Relaxed structures: P-6m2 MoC(10-10) on P-6m2 WC(10-10)

1 cell of MoC(10-10) on 1 of WC(10-10), with [0001] along [0001]; the film is strained by +0.5% and −0.1% in the plane and −0.1% along its normal. The learned potential PET-MAD placed the film on the substrate, for up to three pairs of terminations. DFT then relaxed up to 6 Å on each side of the interface, with the rest of the substrate held and the rest of the film rigid, and the same atoms of each slab alone.

The interface (10 C, 5 Mo and 5 W atoms), relaxed in r2SCAN+rVV10:
20
Lattice="2.8329 0 0 0 2.9049 0 0 0 36" pbc="T T F"
W 2.83 2.905 6.572
C 1.413 1.452 7.298
W 2.831 1.453 9.003
C 1.411 0 9.859
W 0 0 11.533
C 1.416 1.453 12.372
W 0.001 1.454 14.047
C 1.418 2.9 14.896
W 2.831 0.003 16.555
C 1.415 1.463 17.371
C 1.329 1.131 18.795
Mo 2.747 2.592 19.613
C 1.325 2.595 21.269
Mo 2.743 1.132 22.115
C 1.327 1.135 23.786
Mo 2.744 2.587 24.625
C 1.323 2.587 26.299
Mo 2.743 1.135 27.141
C 1.325 1.13 28.867
Mo 2.743 2.583 29.562

The slab of P-6m2 WC(10-10) alone (5 C and 5 W atoms), relaxed in r2SCAN+rVV10:
10
Lattice="2.8329 0 0 0 2.9049 0 0 0 24" pbc="T T F"
W 2.83 2.905 6.694
C 1.413 1.452 7.42
W 2.831 1.453 9.125
C 1.411 0 9.981
W 0 0 11.655
C 1.416 1.453 12.493
W 0 1.453 14.171
C 1.417 0 14.996
W 0 0 16.703
C 1.417 1.453 17.311

The strained slab of P-6m2 MoC(10-10) alone (5 C and 5 Mo atoms), relaxed in r2SCAN+rVV10:
10
Lattice="2.8329 0 0 0 2.9049 0 0 0 24" pbc="T T F"
C 0.891 0.968 6.707
Mo 2.309 2.421 7.279
C 0.89 2.421 8.988
Mo 2.305 0.968 9.799
C 0.888 0.968 11.472
Mo 2.304 2.421 12.31
C 0.883 2.421 13.985
Mo 2.304 0.968 14.826
C 0.886 0.963 16.553
Mo 2.304 2.416 17.248
